Relaxed structures from a DFT study of the gas-phase oxidative addition Ru(cod)(CO)2 + H2 → RuH2(cod)(CO)2; cod: 1,5-cyclooctadiene

They can include metastable forms and fragments. Learned potentials proposed many of the starting structures.

A free molecule (10 C, 12 H, 2 O and 1 Ru atoms, singlet), relaxed in ωB97X-D3(BJ):
25
pbc="F F F"
Ru 0.113 -1.058 -1.114
C 1.407 0.423 -0.317
H 2.365 0.451 -0.85
C 1.261 -0.599 0.671
H 2.12 -1.272 0.781
C 0.418 -0.452 1.935
H 0.431 0.59 2.291
H 0.877 -1.04 2.745
C -1.025 -0.945 1.735
H -1.704 -0.525 2.501
H -1.048 -2.037 1.878
C -1.581 -0.659 0.355
H -2.317 -1.382 -0.024
C -1.465 0.52 -0.34
H -2.118 0.662 -1.206
C -0.735 1.75 0.157
H -0.818 1.801 1.252
H -1.247 2.643 -0.231
C 0.74 1.783 -0.28
H 0.803 2.206 -1.295
H 1.31 2.467 0.378
C 1.601 -1.81 -1.967
O 2.541 -2.246 -2.457
C -0.74 -0.786 -2.792
O -1.191 -0.486 -3.808

A free molecule (10 C, 14 H, 2 O and 1 Ru atoms, singlet), relaxed in ωB97X-D3(BJ):
27
pbc="F F F"
Ru -0.368 1.429 -0.026
C -1.548 -0.512 0.199
H -2.557 -0.181 0.453
C -1.175 -0.409 -1.132
H -1.924 -0.016 -1.827
C -0.022 -1.159 -1.772
H -0.336 -2.199 -1.979
H 0.171 -0.703 -2.755
C 1.28 -1.153 -0.949
H 1.321 -2.036 -0.292
H 2.131 -1.26 -1.638
C 1.497 0.095 -0.101
H 2.324 0.743 -0.404
C 1.061 0.206 1.217
H 1.596 0.91 1.861
C 0.29 -0.863 1.967
H -0.1 -0.401 2.886
H 0.984 -1.662 2.29
C -0.883 -1.47 1.18
H -1.646 -1.82 1.891
H -0.557 -2.365 0.628
C 0.273 3.023 0.728
O 0.64 3.989 1.219
C 0.094 1.927 -1.848
O 0.311 2.284 -2.911
H -1.1 1.425 1.423
H -1.757 2.177 -0.309

An intermediate (10 C, 14 H, 2 O and 1 Ru atoms, singlet), relaxed in ωB97X-D3(BJ):
27
pbc="F F F"
Ru 0.289 -0.652 -1.246
C 1.543 -0.127 0.452
H 2.556 -0.543 0.383
C 0.525 -1.05 0.861
H 0.868 -2.074 1.042
C -0.672 -0.642 1.725
H -0.366 0.156 2.42
H -0.953 -1.493 2.365
C -1.906 -0.213 0.913
H -2.542 0.479 1.498
H -2.529 -1.098 0.711
C -1.571 0.426 -0.42
H -2.346 0.355 -1.189
C -0.579 1.378 -0.606
H -0.628 1.952 -1.535
C 0.199 2.021 0.533
H -0.421 2 1.441
H 0.342 3.087 0.295
C 1.555 1.355 0.78
H 2.311 1.83 0.136
H 1.888 1.521 1.823
C 1.7 -1.806 -1.705
O 2.576 -2.503 -1.943
C -1.074 -1.971 -1.636
O -1.857 -2.782 -1.828
H 0.917 0.408 -2.432
H 0.175 -0.014 -2.835
